Relaxed structures from a DFT study of the Si vacancy at the Si core of the basal 90° Shockley partial in SiC (P63mc)

They can include metastable forms and reference structures, such as a clean host or a free molecule. Learned potentials proposed many of the starting structures, and made any amorphous part.

The defect in the dipole's cell (C448Si447, charge -1, net moment 1 μB), relaxed in r2SCAN:
895
Lattice="19.5527 -20.1928 -1.5565 17.7566 20.1928 1.5522 0 0 12.3107" pbc="T T T"
Si 8.973 -2.385 -0.185
C 8.888 -5.501 -0.064
C 17.56 -17.964 -0.023
Si 19.353 -17.344 -0.015
C 19.448 -15.451 -0.015
Si 15.93 -14.793 -0.018
Si 21.236 -14.827 -0.014
C 15.971 -12.9 -0.015
C 21.281 -12.925 -0.015
Si 14.208 -12.266 -0.017
Si 19.509 -12.29 -0.014
Si 24.851 -12.315 -0.02
C 14.207 -10.392 -0.014
C 19.52 -10.397 -0.012
C 24.864 -10.405 -0.013
Si 12.43 -9.785 -0.017
Si 17.742 -9.764 -0.012
Si 23.082 -9.76 -0.011
Si 28.431 -9.763 -0.015
C 12.412 -7.91 -0.02
C 17.721 -7.871 -0.01
C 23.074 -7.852 -0.006
C 28.437 -7.836 -0.007
Si 8.882 -7.351 -0.037
Si 14.172 -7.278 -0.012
Si 19.491 -7.241 -0.007
Si 24.856 -7.205 -0.005
Si 30.224 -7.198 -0.013
C 14.131 -5.401 -0.007
C 19.439 -5.352 -0.002
C 24.828 -5.299 0.002
C 30.241 -5.277 -0.015
Si 10.643 -4.884 -0.019
Si 5.403 -4.812 -0.023
Si 15.877 -4.746 -0.003
Si 21.206 -4.709 -0.001
Si 32.057 -4.675 -0.013
Si 26.616 -4.626 0.024
C 10.652 -3.053 -0.008
C 5.484 -2.925 -0.02
C 15.779 -2.855 0.007
C 21.098 -2.816 0.002
C 32.122 -2.766 -0.02
Si 13.994 -2.252 0.007
Si 3.781 -2.239 0.008
Si 19.283 -2.201 0.005
Si 24.7 -2.13 0.025
Si 30.318 -2.084 -0.032
C 13.794 -0.364 0.032
C 19.087 -0.316 0.012
C 35.987 -0.301 -0.01
C 24.476 -0.25 0.047
Si 22.635 0.353 0.033
C 26.566 -2.709 0.069
C 4.045 -0.346 0.067
Si 5.925 0.242 0.12
Si 11.998 0.229 0.073
Si 9.408 0.204 1.203
C 8.068 -3.026 1.362
C 8.971 2.095 1.413
C 20.219 -17.981 1.526
Si 22.03 -17.365 1.532
C 22.115 -15.469 1.526
C 16.798 -15.431 1.52
Si 23.916 -14.855 1.52
Si 18.576 -14.81 1.522
C 13.329 -12.872 1.522
C 18.621 -12.913 1.524
C 23.951 -12.944 1.521
Si 16.855 -12.279 1.523
Si 22.175 -12.3 1.524
C 11.551 -10.402 1.523
C 16.86 -10.395 1.525
C 22.189 -10.4 1.527
C 27.538 -10.414 1.523
Si 9.774 -9.804 1.519
Si 15.085 -9.771 1.525
Si 20.407 -9.764 1.528
Si 25.758 -9.76 1.526
C 9.765 -7.938 1.509
C 15.064 -7.887 1.525
C 20.39 -7.865 1.532
C 25.757 -7.841 1.533
Si 11.53 -7.321 1.524
Si 16.825 -7.254 1.53
Si 22.167 -7.23 1.533
Si 27.542 -7.19 1.536
C 6.253 -5.455 1.514
C 11.509 -5.459 1.529
C 16.775 -5.369 1.535
C 22.12 -5.337 1.538
C 27.539 -5.275 1.549
Si 8.026 -4.876 1.456
Si 13.243 -4.784 1.531
Si 18.531 -4.726 1.537
Si 23.895 -4.683 1.54
Si 29.345 -4.623 1.531
C 2.878 -2.87 1.538
C 13.17 -2.893 1.545
C 18.421 -2.833 1.543
C 23.793 -2.789 1.545
C 29.375 -2.704 1.526
Si 6.368 -2.358 1.525
Si 11.398 -2.309 1.528
Si 16.62 -2.216 1.547
Si 21.964 -2.184 1.544
Si 33.08 -2.161 1.519
C 1.331 -0.317 1.545
C 21.754 -0.302 1.542
C 33.312 -0.273 1.487
Si 19.941 0.324 1.547
Si 35.123 0.34 1.515
Si 25.412 0.443 1.543
Si 29.647 0.473 1.451
C 3.346 2.192 1.547
C 19.759 2.216 1.549
C 30.039 2.33 1.534
Si 5.177 2.794 1.542
Si 10.758 2.757 1.516
Si 16.171 2.82 1.55
Si 21.511 2.856 1.549
Si 26.76 2.94 1.533
Si 31.818 2.901 1.527
C 5.246 4.694 1.534
C 10.692 4.659 1.531
C 16.078 4.711 1.545
C 21.417 4.742 1.548
C 31.915 4.79 1.533
Si 7.055 5.304 1.508
Si 12.475 5.315 1.541
Si 17.851 5.352 1.546
Si 23.174 5.387 1.549
Si 28.435 5.462 1.531
C 7.077 7.225 1.526
C 12.446 7.226 1.541
C 17.803 7.249 1.544
C 23.129 7.273 1.545
C 28.432 7.333 1.536
Si 10.656 7.853 1.538
Si 16.018 7.869 1.544
Si 21.353 7.88 1.544
Si 26.657 7.915 1.542
C 10.657 9.771 1.542
C 16.007 9.765 1.543
C 21.332 9.762 1.541
C 26.646 9.78 1.535
Si 14.228 10.405 1.544
Si 19.561 10.394 1.543
Si 24.87 10.382 1.537
C 14.246 12.312 1.546
C 19.569 12.286 1.543
C 24.865 12.252 1.533
Si 16.034 12.933 1.545
Si 21.345 12.898 1.54
C 16.084 14.828 1.547
C 21.384 14.781 1.541
Si 17.88 15.452 1.547
Si 16.235 17.998 1.548
Si 27.542 -2.047 1.611
C 11.159 -0.419 1.594
C 16.409 -0.331 1.564
Si 3.141 0.301 1.564
Si 14.585 0.285 1.587
C 14.396 2.178 1.553
C 25.033 2.287 1.564
C 26.688 4.834 1.566
C 17.988 17.348 1.552
C 6.741 -0.523 1.757
C 27.654 -0.19 1.823
C 8.275 -0.526 2.471
Si 8.806 -2.356 2.905
C 30.672 -0.217 2.933
Si 8.882 -7.338 3.043
C 8.876 -5.476 3.019
Si 10.617 -4.829 3.049
Si 30.348 -2.082 3.048
C 24.461 -0.259 3.043
Si 32.465 0.372 3.009
Si 7.942 2.717 2.971
C 7.955 4.639 3.026
C 17.558 -17.963 3.052
Si 19.351 -17.343 3.06
C 19.446 -15.449 3.061
Si 15.945 -14.78 3.06
Si 21.235 -14.826 3.062
C 15.977 -12.893 3.063
C 21.28 -12.924 3.063
Si 14.208 -12.272 3.063
Si 19.508 -12.289 3.064
Si 24.853 -12.316 3.058
C 14.208 -10.397 3.064
C 19.519 -10.397 3.066
C 24.865 -10.406 3.065
Si 12.433 -9.789 3.061
Si 17.741 -9.765 3.066
Si 23.081 -9.762 3.067
Si 28.431 -9.762 3.064
C 12.419 -7.92 3.058
C 17.72 -7.872 3.068
C 23.071 -7.855 3.072
C 28.437 -7.835 3.074
Si 14.174 -7.279 3.063
Si 19.489 -7.242 3.071
Si 24.852 -7.209 3.073
Si 30.224 -7.196 3.071
C 14.135 -5.401 3.066
C 19.437 -5.353 3.076
C 24.82 -5.307 3.079
C 30.241 -5.274 3.075
Si 5.404 -4.818 3.063
Si 15.877 -4.744 3.074
Si 21.203 -4.711 3.078
Si 32.062 -4.68 3.068
Si 26.605 -4.634 3.085
C 5.489 -2.94 3.071
C 10.574 -2.933 3.058
C 15.776 -2.85 3.083
C 21.092 -2.819 3.081
C 32.136 -2.781 3.067
C 26.535 -2.726 3.102
Si 3.776 -2.248 3.078
Si 13.986 -2.246 3.089
Si 19.279 -2.201 3.082
Si 24.68 -2.142 3.077
C 3.965 -0.351 3.106
C 13.71 -0.364 3.143
C 19.076 -0.316 3.078
C 35.977 -0.3 3.061
Si 5.76 0.239 3.144
Si 0.483 0.321 3.085
Si 17.272 0.31 3.09
Si 22.61 0.35 3.061
C 6.065 2.129 3.065
C 11.67 2.12 3.087
C 17.09 2.203 3.085
C 22.4 2.237 3.084
C 32.681 2.261 3.056
Si 13.464 2.782 3.092
Si 18.85 2.839 3.083
Si 24.139 2.887 3.092
Si 34.46 2.87 3.063
Si 29.27 3.016 3.088
C 13.384 4.681 3.082
C 18.755 4.727 3.083
C 24.058 4.772 3.089
C 29.304 4.869 3.078
Si 9.761 5.277 3.065
Si 15.166 5.334 3.084
Si 20.518 5.367 3.083
Si 25.806 5.433 3.088
Si 31.068 5.445 3.073
C 9.759 7.205 3.075
C 15.126 7.238 3.083
C 20.47 7.258 3.082
C 25.777 7.309 3.084
Si 7.977 7.86 3.069
Si 13.336 7.861 3.082
Si 18.691 7.875 3.082
Si 24.004 7.898 3.081
Si 29.312 7.924 3.075
C 13.331 9.768 3.082
C 18.674 9.764 3.081
C 23.985 9.769 3.077
Si 11.551 10.422 3.081
Si 16.899 10.4 3.082
Si 22.214 10.387 3.079
C 11.562 12.346 3.084
C 16.915 12.299 3.082
C 22.215 12.27 3.078
Si 18.696 12.918 3.082
Si 23.989 12.868 3.072
Si 13.358 12.959 3.082
C 18.745 14.809 3.084
C 13.395 14.862 3.082
Si 20.531 15.427 3.082
Si 15.204 15.475 3.083
C 15.301 17.374 3.083
Si 18.897 17.98 3.09
Si 11.829 0.221 3.189
C 27.542 2.392 3.166
Si 27.807 0.568 3.515
Si 8.338 0.213 4.294
C 8.054 -3.005 4.496
Si 29.926 0.547 4.467
C 8.797 2.08 4.502
C 20.218 -17.979 4.599
Si 22.027 -17.362 4.606
C 22.114 -15.467 4.6
C 16.802 -15.432 4.599
Si 23.915 -14.853 4.595
Si 18.579 -14.81 4.602
C 13.324 -12.881 4.601
C 18.622 -12.913 4.603
C 23.951 -12.943 4.596
Si 16.856 -12.279 4.603
Si 22.176 -12.299 4.601
C 11.552 -10.401 4.599
C 16.86 -10.394 4.605
C 22.189 -10.4 4.605
C 27.538 -10.416 4.599
Si 9.774 -9.804 4.594
Si 15.085 -9.77 4.602
Si 20.407 -9.763 4.606
Si 25.758 -9.76 4.604
C 9.766 -7.939 4.581
C 15.063 -7.885 4.603
C 20.391 -7.863 4.61
C 25.757 -7.839 4.611
Si 11.529 -7.318 4.588
Si 16.825 -7.253 4.607
Si 22.167 -7.228 4.611
Si 27.54 -7.184 4.615
C 6.253 -5.461 4.596
C 11.508 -5.453 4.582
C 16.774 -5.368 4.612
C 22.122 -5.333 4.617
C 27.527 -5.257 4.629
Si 8.018 -4.867 4.555
Si 13.249 -4.794 4.605
Si 18.53 -4.725 4.616
Si 23.899 -4.679 4.619
Si 29.324 -4.6 4.608
C 2.88 -2.865 4.618
C 13.185 -2.914 4.616
C 18.421 -2.832 4.621
C 23.802 -2.78 4.625
C 29.314 -2.63 4.603
Si 11.417 -2.362 4.628
Si 6.371 -2.299 4.607
Si 16.622 -2.215 4.622
Si 21.958 -2.177 4.62
Si 33.095 -2.166 4.593
C 1.344 -0.317 4.633
C 16.424 -0.329 4.629
C 21.722 -0.295 4.593
C 33.307 -0.274 4.566
Si 14.611 0.288 4.644
Si 19.921 0.325 4.61
Si 35.121 0.34 4.594
C 3.36 2.187 4.63
C 14.411 2.181 4.626
C 19.744 2.217 4.62
C 30.136 2.395 4.611
Si 10.689 2.683 4.6
Si 5.197 2.779 4.625
Si 16.179 2.823 4.624
Si 21.493 2.857 4.618
Si 31.88 2.94 4.606
C 10.659 4.618 4.611
C 5.253 4.684 4.614
C 16.083 4.713 4.622
C 21.41 4.744 4.62
C 26.667 4.845 4.646
C 31.939 4.815 4.611
Si 7.062 5.291 4.587
Si 12.459 5.295 4.618
Si 17.854 5.353 4.622
Si 23.161 5.401 4.616
Si 28.429 5.456 4.623
C 7.079 7.217 4.604
C 12.438 7.214 4.618
C 17.805 7.25 4.621
C 23.124 7.282 4.617
C 28.429 7.327 4.618
Si 10.654 7.853 4.614
Si 16.019 7.87 4.621
Si 21.349 7.884 4.619
Si 26.654 7.917 4.619
C 10.657 9.771 4.618
C 16.007 9.766 4.62
C 21.33 9.764 4.619
C 26.645 9.78 4.612
Si 14.229 10.407 4.619
Si 19.559 10.394 4.62
Si 24.87 10.385 4.614
C 14.246 12.315 4.619
C 19.568 12.286 4.62
C 24.866 12.257 4.61
Si 16.034 12.934 4.62
Si 21.344 12.897 4.618
C 16.084 14.829 4.62
C 21.383 14.779 4.619
Si 17.88 15.453 4.622
C 17.987 17.352 4.627
Si 16.231 17.999 4.621
Si 27.361 -2.067 4.677
C 6.59 -0.403 4.687
Si 3.167 0.297 4.662
Si 25.122 0.373 4.652
C 24.974 2.274 4.653
Si 26.679 2.985 4.67
C 11.031 -0.532 4.839
C 26.869 -0.243 4.867
C 9.485 -0.553 5.513
Si 8.973 -2.385 5.97
C 17.571 -17.963 6.132
Si 19.36 -17.343 6.14
C 19.451 -15.45 6.14
Si 15.937 -14.792 6.137
Si 21.239 -14.826 6.141
C 15.971 -12.9 6.14
C 21.282 -12.924 6.141
Si 14.206 -12.269 6.139
Si 19.51 -12.289 6.141
Si 24.851 -12.315 6.135
C 14.206 -10.394 6.139
C 19.52 -10.397 6.144
C 24.863 -10.405 6.142
Si 12.43 -9.783 6.138
Si 17.742 -9.763 6.143
Si 23.082 -9.76 6.145
Si 28.432 -9.766 6.139
C 12.413 -7.909 6.134
C 17.721 -7.87 6.146
C 23.073 -7.851 6.15
C 28.44 -7.841 6.146
Si 8.882 -7.351 6.118
Si 14.172 -7.277 6.142
Si 19.49 -7.241 6.149
Si 30.229 -7.206 6.136
C 8.888 -5.501 6.091
C 14.132 -5.4 6.148
C 30.252 -5.292 6.13
Si 10.643 -4.884 6.136
Si 5.403 -4.812 6.133
Si 32.07 -4.687 6.139
C 10.653 -3.053 6.148
C 5.483 -2.925 6.135
C 32.15 -2.784 6.131
Si 30.362 -2.105 6.116
C 35.981 -0.3 6.133
C 30.648 -0.217 6.054
Si 32.48 0.374 6.105
C 11.698 2.122 6.144
C 32.695 2.26 6.141
Si 7.953 2.72 6.09
Si 34.472 2.87 6.148
C 7.958 4.642 6.125
Si 9.761 5.28 6.145
Si 7.977 7.859 6.146
Si 24.855 -7.205 6.152
C 19.437 -5.351 6.154
C 24.825 -5.296 6.162
Si 15.878 -4.745 6.153
Si 21.203 -4.707 6.156
Si 26.614 -4.627 6.189
C 15.781 -2.853 6.162
C 21.091 -2.812 6.161
Si 13.996 -2.252 6.162
Si 3.78 -2.239 6.163
Si 19.277 -2.197 6.161
Si 24.645 -2.123 6.19
C 13.797 -0.364 6.188
C 4.044 -0.346 6.223
C 19.077 -0.311 6.164
C 24.24 -0.269 6.151
Si 12 0.23 6.229
Si 0.476 0.323 6.157
Si 17.263 0.311 6.173
Si 22.505 0.347 6.156
C 6.095 2.138 6.182
C 17.086 2.203 6.167
C 22.358 2.242 6.162
C 27.515 2.365 6.22
Si 13.478 2.794 6.156
Si 18.847 2.838 6.164
Si 24.078 2.933 6.161
Si 29.267 2.953 6.164
C 13.39 4.687 6.158
C 18.755 4.726 6.162
C 24.036 4.804 6.157
C 29.295 4.829 6.16
Si 15.171 5.337 6.159
Si 20.517 5.367 6.162
Si 31.063 5.431 6.152
Si 25.788 5.452 6.172
C 9.76 7.208 6.152
C 15.129 7.239 6.159
C 20.471 7.259 6.16
C 25.772 7.32 6.16
Si 13.338 7.859 6.156
Si 18.691 7.875 6.16
Si 23.998 7.901 6.158
Si 29.311 7.927 6.154
C 13.333 9.766 6.157
C 18.673 9.764 6.159
C 23.983 9.771 6.154
Si 11.553 10.416 6.156
Si 16.899 10.399 6.159
Si 22.212 10.389 6.157
C 11.568 12.335 6.158
C 16.914 12.299 6.159
C 22.214 12.27 6.156
Si 18.695 12.919 6.159
Si 23.989 12.866 6.151
Si 13.361 12.954 6.159
C 18.745 14.81 6.16
C 13.403 14.854 6.158
Si 20.531 15.43 6.16
Si 15.209 15.472 6.16
C 15.31 17.371 6.159
Si 18.899 17.981 6.169
C 26.558 -2.701 6.251
Si 5.925 0.242 6.276
Si 27.169 0.55 6.54
Si 9.409 0.204 7.358
C 8.068 -3.026 7.517
Si 8.026 -4.876 7.611
C 33.341 -0.277 7.646
Si 29.937 0.396 7.65
Si 25.091 0.539 7.604
C 8.971 2.095 7.568
C 20.22 -17.981 7.684
Si 22.03 -17.365 7.688
C 22.115 -15.469 7.682
C 16.805 -15.43 7.675
Si 23.916 -14.855 7.676
Si 18.58 -14.808 7.677
C 13.329 -12.872 7.677
C 18.623 -12.912 7.679
C 23.952 -12.944 7.676
Si 16.856 -12.279 7.678
Si 22.176 -12.299 7.68
C 11.551 -10.4 7.676
C 16.861 -10.394 7.68
C 22.189 -10.399 7.683
C 27.539 -10.415 7.678
Si 9.773 -9.803 7.676
Si 15.085 -9.77 7.679
Si 20.407 -9.763 7.684
Si 25.759 -9.76 7.681
C 9.765 -7.937 7.664
C 15.064 -7.887 7.68
C 20.39 -7.863 7.687
C 25.76 -7.841 7.688
Si 11.53 -7.321 7.679
Si 16.826 -7.253 7.685
Si 22.167 -7.228 7.689
Si 27.547 -7.196 7.689
C 6.252 -5.455 7.669
C 11.509 -5.459 7.684
C 16.776 -5.367 7.691
C 22.118 -5.333 7.695
C 27.555 -5.284 7.699
Si 13.243 -4.783 7.686
Si 18.531 -4.723 7.694
Si 23.893 -4.678 7.701
Si 29.378 -4.66 7.685
C 2.876 -2.87 7.694
C 13.171 -2.892 7.7
C 18.422 -2.829 7.702
C 23.779 -2.786 7.713
C 29.451 -2.766 7.68
Si 6.367 -2.358 7.68
Si 11.398 -2.309 7.683
Si 16.622 -2.214 7.705
Si 21.95 -2.174 7.706
Si 33.1 -2.17 7.674
C 11.16 -0.419 7.75
C 1.325 -0.316 7.7
C 16.415 -0.328 7.725
C 21.708 -0.293 7.714
Si 3.138 0.301 7.719
Si 14.588 0.286 7.744
Si 19.917 0.327 7.713
Si 35.14 0.339 7.671
C 3.345 2.192 7.702
C 14.397 2.179 7.709
C 19.741 2.218 7.706
C 30.089 2.292 7.694
C 24.916 2.394 7.711
Si 5.176 2.794 7.697
Si 10.759 2.757 7.671
Si 16.173 2.82 7.707
Si 21.488 2.861 7.707
Si 31.856 2.899 7.686
Si 26.664 3.011 7.743
C 5.246 4.694 7.689
C 10.692 4.659 7.687
C 16.08 4.711 7.701
C 21.408 4.747 7.704
C 31.922 4.786 7.689
C 26.666 4.866 7.714
Si 7.055 5.304 7.663
Si 12.476 5.315 7.696
Si 17.853 5.351 7.702
Si 23.158 5.403 7.707
Si 28.428 5.468 7.693
C 7.077 7.225 7.682
C 12.447 7.225 7.696
C 17.805 7.248 7.7
C 23.123 7.284 7.7
C 28.428 7.335 7.69
Si 10.657 7.852 7.693
Si 16.019 7.869 7.699
Si 21.348 7.884 7.7
Si 26.652 7.923 7.696
C 10.659 9.769 7.696
C 16.008 9.765 7.698
C 21.329 9.765 7.697
C 26.645 9.785 7.689
Si 14.229 10.404 7.697
Si 19.559 10.395 7.698
Si 24.867 10.384 7.693
C 14.246 12.311 7.698
C 19.568 12.287 7.698
C 24.864 12.253 7.688
Si 16.034 12.932 7.698
Si 21.344 12.899 7.696
C 16.084 14.827 7.699
C 21.383 14.782 7.696
Si 17.88 15.452 7.7
C 17.988 17.349 7.704
Si 16.235 17.997 7.698
Si 27.66 -2.097 7.751
C 28.191 -0.247 7.829
C 6.74 -0.523 7.912
C 8.275 -0.526 8.626
Si 8.806 -2.357 9.06
Si 7.941 2.717 9.126
C 17.559 -17.962 9.216
Si 19.352 -17.342 9.22
C 19.447 -15.449 9.218
Si 15.946 -14.778 9.214
Si 21.235 -14.825 9.219
C 15.979 -12.892 9.217
C 21.28 -12.923 9.218
Si 14.211 -12.268 9.217
Si 19.508 -12.289 9.219
Si 24.853 -12.316 9.213
C 14.209 -10.394 9.217
C 19.519 -10.396 9.222
C 24.865 -10.406 9.22
Si 12.433 -9.789 9.216
Si 17.741 -9.765 9.221
Si 23.083 -9.761 9.222
Si 28.432 -9.765 9.22
C 12.419 -7.919 9.213
C 17.72 -7.872 9.224
C 23.074 -7.852 9.226
C 28.44 -7.84 9.229
Si 8.881 -7.338 9.199
Si 14.174 -7.279 9.218
Si 19.49 -7.241 9.227
Si 24.856 -7.206 9.228
Si 30.23 -7.208 9.229
C 8.876 -5.476 9.174
C 14.135 -5.401 9.221
C 19.438 -5.351 9.232
C 24.829 -5.3 9.232
C 30.256 -5.296 9.236
Si 5.404 -4.818 9.219
Si 10.617 -4.829 9.205
Si 15.877 -4.743 9.23
Si 21.205 -4.707 9.236
Si 32.076 -4.694 9.225
Si 26.619 -4.636 9.225
C 5.489 -2.939 9.226
C 10.574 -2.933 9.212
C 15.776 -2.85 9.24
C 21.093 -2.813 9.247
C 32.17 -2.801 9.226
C 26.575 -2.718 9.218
Si 3.775 -2.248 9.233
Si 13.986 -2.245 9.245
Si 19.28 -2.199 9.245
Si 24.699 -2.113 9.218
Si 30.399 -2.11 9.218
C 35.977 -0.299 9.227
C 24.426 -0.231 9.203
C 30.794 -0.246 9.165
Si 0.483 0.321 9.245
Si 22.594 0.359 9.232
Si 32.537 0.366 9.202
C 6.064 2.129 9.221
C 11.671 2.12 9.243
C 17.091 2.204 9.247
C 22.374 2.245 9.247
C 32.706 2.26 9.219
Si 13.465 2.782 9.248
Si 18.851 2.839 9.247
Si 34.475 2.873 9.223
Si 29.276 3.009 9.226
C 7.955 4.639 9.181
C 13.385 4.68 9.238
C 18.757 4.727 9.243
C 29.304 4.864 9.222
Si 9.761 5.277 9.22
Si 15.168 5.334 9.241
Si 20.519 5.367 9.245
Si 31.069 5.444 9.227
C 9.759 7.205 9.23
C 15.127 7.238 9.238
C 20.472 7.259 9.241
C 25.772 7.326 9.236
Si 7.978 7.859 9.225
Si 13.337 7.86 9.237
Si 18.691 7.875 9.239
Si 23.999 7.903 9.239
Si 29.312 7.928 9.23
C 13.333 9.767 9.238
C 18.673 9.764 9.237
C 23.982 9.772 9.234
Si 11.553 10.418 9.236
Si 16.899 10.399 9.237
Si 22.212 10.39 9.235
C 11.565 12.34 9.238
C 16.914 12.299 9.238
C 22.214 12.271 9.234
Si 18.695 12.919 9.238
Si 23.988 12.869 9.227
Si 13.361 12.953 9.237
C 18.744 14.809 9.239
C 13.402 14.852 9.236
Si 20.53 15.428 9.238
Si 15.21 15.47 9.238
C 15.314 17.368 9.238
Si 18.895 17.98 9.245
C 3.963 -0.35 9.261
C 13.711 -0.363 9.3
C 19.085 -0.313 9.256
Si 5.759 0.239 9.299
Si 11.83 0.221 9.345
Si 17.276 0.311 9.257
C 27.529 2.399 9.261
Si 24.093 2.933 9.266
C 24.041 4.806 9.254
Si 25.791 5.457 9.254
Si 27.868 0.587 9.492
Si 8.338 0.213 10.449
Si 29.912 0.564 10.615
C 9.765 -7.94 10.737
Si 11.528 -7.319 10.743
C 11.507 -5.453 10.737
Si 8.018 -4.867 10.71
C 8.054 -3.005 10.651
C 29.33 -2.647 10.746
C 26.891 -0.32 10.665
C 8.797 2.08 10.657
C 30.136 2.406 10.75
Si 7.062 5.291 10.743
C 20.218 -17.979 10.758
Si 22.027 -17.362 10.762
C 22.114 -15.467 10.756
C 16.797 -15.432 10.755
Si 23.915 -14.853 10.751
Si 18.575 -14.811 10.758
C 13.332 -12.87 10.755
C 18.621 -12.913 10.758
C 23.951 -12.943 10.752
Si 16.855 -12.279 10.758
Si 22.175 -12.299 10.757
C 11.552 -10.401 10.755
C 16.86 -10.394 10.76
C 22.189 -10.399 10.76
C 27.538 -10.415 10.755
Si 9.774 -9.805 10.75
Si 15.084 -9.769 10.758
Si 20.408 -9.762 10.761
Si 25.759 -9.759 10.759
C 15.063 -7.885 10.759
C 20.393 -7.861 10.764
C 25.758 -7.839 10.766
Si 16.825 -7.253 10.763
Si 22.171 -7.225 10.766
Si 27.541 -7.185 10.767
C 6.253 -5.461 10.751
C 16.774 -5.368 10.768
C 22.129 -5.328 10.771
C 27.531 -5.259 10.776
Si 13.249 -4.795 10.76
Si 18.53 -4.725 10.772
Si 23.909 -4.67 10.773
Si 29.331 -4.608 10.759
C 2.88 -2.865 10.774
C 13.184 -2.914 10.771
C 18.42 -2.833 10.779
C 23.827 -2.766 10.776
Si 11.416 -2.362 10.783
Si 6.371 -2.299 10.763
Si 16.622 -2.216 10.78
Si 21.98 -2.176 10.78
Si 33.098 -2.166 10.762
Si 27.401 -2.079 10.806
C 6.589 -0.403 10.841
C 1.344 -0.317 10.792
C 16.423 -0.33 10.789
C 21.784 -0.292 10.792
C 33.318 -0.275 10.766
Si 3.167 0.296 10.819
Si 14.611 0.287 10.801
Si 19.951 0.327 10.79
Si 35.126 0.34 10.772
Si 25.232 0.417 10.792
C 3.36 2.187 10.787
C 14.412 2.181 10.783
C 19.755 2.217 10.788
C 24.99 2.293 10.776
Si 10.689 2.683 10.755
Si 5.197 2.779 10.781
Si 16.179 2.823 10.783
Si 21.505 2.855 10.792
Si 31.877 2.943 10.757
Si 26.715 2.971 10.836
C 10.659 4.618 10.766
C 5.253 4.684 10.769
C 16.083 4.713 10.779
C 21.414 4.743 10.786
C 31.942 4.818 10.762
C 26.668 4.855 10.773
Si 12.458 5.295 10.773
Si 17.855 5.353 10.78
Si 23.167 5.4 10.794
Si 28.428 5.461 10.774
C 7.079 7.217 10.759
C 12.439 7.214 10.774
C 17.806 7.25 10.778
C 23.125 7.282 10.783
C 28.431 7.333 10.768
Si 10.655 7.853 10.77
Si 16.02 7.87 10.776
Si 21.351 7.884 10.78
Si 26.655 7.916 10.775
C 10.658 9.77 10.774
C 16.008 9.766 10.776
C 21.33 9.764 10.775
C 26.644 9.781 10.768
Si 14.229 10.406 10.776
Si 19.559 10.394 10.776
Si 24.87 10.385 10.771
C 14.245 12.314 10.778
C 19.568 12.286 10.776
C 24.865 12.257 10.765
Si 16.034 12.933 10.777
Si 21.343 12.897 10.774
C 16.084 14.828 10.779
C 21.382 14.78 10.775
Si 17.88 15.453 10.779
C 17.988 17.351 10.785
Si 16.233 17.998 10.781
C 11.03 -0.532 10.993
C 9.484 -0.553 11.669
C 30.526 -0.192 12.233
Si 7.953 2.721 12.245
Si 0.479 0.322 12.318
Si 17.268 0.31 12.33
Si 32.421 0.384 12.282
C 6.096 2.138 12.337
C 11.697 2.121 12.299
C 17.09 2.203 12.325
C 22.408 2.238 12.33
C 32.672 2.264 12.301
C 27.545 2.411 12.313
Si 13.476 2.794 12.311
Si 18.853 2.837 12.324
Si 24.149 2.889 12.329
Si 34.457 2.869 12.306
Si 29.228 2.978 12.291
C 7.958 4.642 12.281
C 13.389 4.687 12.313
C 18.756 4.726 12.32
C 24.062 4.774 12.327
C 29.314 4.862 12.303
Si 9.761 5.281 12.3
Si 15.169 5.337 12.315
Si 20.52 5.366 12.321
Si 25.814 5.43 12.328
Si 31.066 5.444 12.303
C 9.76 7.208 12.308
C 15.128 7.24 12.315
C 20.471 7.257 12.318
C 25.779 7.308 12.317
Si 7.978 7.859 12.302
Si 13.337 7.86 12.312
Si 18.691 7.875 12.317
Si 24.006 7.897 12.318
Si 29.314 7.925 12.308
C 13.333 9.766 12.313
C 18.673 9.764 12.315
C 23.986 9.768 12.311
Si 11.553 10.416 12.315
Si 16.899 10.399 12.315
Si 22.214 10.387 12.313
C 11.568 12.335 12.321
C 16.914 12.299 12.316
C 22.215 12.269 12.311
Si 18.696 12.919 12.315
Si 23.989 12.866 12.306
Si 13.361 12.954 12.32
C 18.745 14.81 12.317
C 13.403 14.854 12.323
Si 20.531 15.43 12.317
Si 15.209 15.471 12.319
C 15.312 17.37 12.322
Si 18.899 17.98 12.327
